Relaxed surfaces of Sc2RuAl (P4/mmm)

Miller indices refer to the conventional cell with roughly a = 3.3 Å, c = 6.6 Å. A slab's termination, or an adsorbate's site, needn't be the most stable one. Unless it was free, the lattice is the bulk crystal's, which may come from another functional.

A (001) slab (2 Al, 2 Ru and 4 Sc atoms), relaxed in r2SCAN with the first 4 atoms held:
8
Lattice="3.2946 0 0 0 3.2946 0 0 0 26.2918" pbc="T T F"
Sc 0 0 10.447
Al 1.647 1.647 12.246
Sc 0 0 14.045
Ru 1.647 1.647 15.544
Sc 0 0 7.456
Ru 1.647 1.647 8.886
Sc 0 0 17.065
Al 1.647 1.647 18.772

A (102) slab (7 Al, 7 Ru and 14 Sc atoms), relaxed in r2SCAN:
28
Lattice="3.2946 0 0 0 9.323 0 0 0 29.0968" pbc="T T F"
Sc 0 0.846 7.163
Al 1.647 3.378 7.569
Sc 0 6.046 7.603
Ru 1.647 8.28 7.927
Al 1.647 1.146 9.589
Ru 1.647 5.74 9.791
Sc 0 8.057 9.927
Sc 0 3.577 9.98
Sc 0 5.701 12.085
Sc 0 1.25 12.231
Ru 1.647 3.482 12.184
Al 1.647 8.136 12.372
Sc 0 3.371 14.371
Ru 1.647 1.173 14.548
Al 1.647 5.835 14.548
Sc 0 8.298 14.726
Al 1.647 3.534 16.725
Sc 0 1.096 16.866
Ru 1.647 8.187 16.913
Sc 0 5.968 17.012
Sc 0 8.092 19.117
Sc 0 3.613 19.17
Ru 1.647 5.93 19.306
Al 1.647 1.2 19.508
Ru 1.647 3.389 21.17
Sc 0 5.623 21.494
Al 1.647 8.291 21.528
Sc 0 1.5 21.934

A (103) slab (14 Al, 14 Ru and 28 Sc atoms), relaxed in r2SCAN:
56
Lattice="3.2946 0 0 0 23.7646 0 0 0 27.701" pbc="T T F"
Al 1.647 0.524 7.619
Sc 0 3.003 8.03
Sc 0 14.937 8.075
Sc 0 7.039 8.38
Sc 0 18.989 8.44
Ru 1.647 5.085 8.821
Ru 1.647 16.977 8.813
Al 1.647 21.465 9.089
Al 1.647 9.361 9.29
Sc 0 11.92 9.638
Sc 0 0.017 9.852
Ru 1.647 14.105 10.03
Ru 1.647 2.233 10.093
Sc 0 4.504 10.736
Sc 0 16.37 10.724
Al 1.647 6.939 10.85
Al 1.647 18.79 10.876
Sc 0 9.242 11.721
Sc 0 21.141 11.692
Ru 1.647 11.397 11.898
Ru 1.647 23.326 12.064
Sc 0 13.556 12.179
Sc 0 1.742 12.262
Al 1.647 4.041 13.149
Al 1.647 15.901 13.097
Sc 0 18.373 13.44
Sc 0 6.492 13.468
Ru 1.647 8.692 13.851
Ru 1.647 20.574 13.851
Sc 0 10.892 14.233
Sc 0 22.776 14.261
Al 1.647 1.483 14.604
Al 1.647 13.343 14.552
Sc 0 15.642 15.439
Sc 0 3.828 15.523
Ru 1.647 17.823 15.637
Ru 1.647 5.988 15.803
Sc 0 8.142 15.98
Sc 0 20.008 16.009
Al 1.647 22.359 16.825
Al 1.647 10.445 16.851
Sc 0 1.014 16.977
Sc 0 12.881 16.965
Ru 1.647 15.152 17.608
Ru 1.647 3.279 17.671
Sc 0 17.367 17.849
Sc 0 5.464 18.063
Al 1.647 8.023 18.411
Al 1.647 19.684 18.612
Ru 1.647 0.407 18.888
Ru 1.647 12.3 18.88
Sc 0 10.345 19.321
Sc 0 22.16 19.261
Sc 0 2.447 19.626
Sc 0 14.382 19.671
Al 1.647 16.86 20.082

A (001) slab (8 Al, 8 Ru and 16 Sc atoms), relaxed in r2SCAN:
32
Lattice="3.2946 0 0 0 13.1784 0 0 0 28.0909" pbc="T T F"
Al 1.647 8.44 7.507
Al 1.647 11.327 7.507
Sc 0 0.031 9.188
Sc 0 3.295 9.242
Sc 0 6.558 9.188
Sc 0 9.884 9.292
Ru 1.647 1.676 10.684
Ru 1.647 4.913 10.684
Ru 1.647 8.207 10.73
Ru 1.647 11.561 10.73
Sc 0 0.025 12.214
Sc 0 3.295 12.239
Sc 0 6.564 12.214
Sc 0 9.884 12.243
Al 1.647 8.222 14.022
Al 1.647 11.546 14.022
Al 1.647 1.633 14.069
Al 1.647 4.956 14.069
Sc 0 3.295 15.848
Sc 0 6.614 15.877
Sc 0 9.884 15.852
Sc 0 13.153 15.877
Ru 1.647 1.618 17.361
Ru 1.647 4.971 17.361
Ru 1.647 8.265 17.407
Ru 1.647 11.502 17.407
Sc 0 3.295 18.799
Sc 0 9.884 18.849
Sc 0 6.62 18.903
Sc 0 13.147 18.903
Al 1.647 1.851 20.584
Al 1.647 4.738 20.584
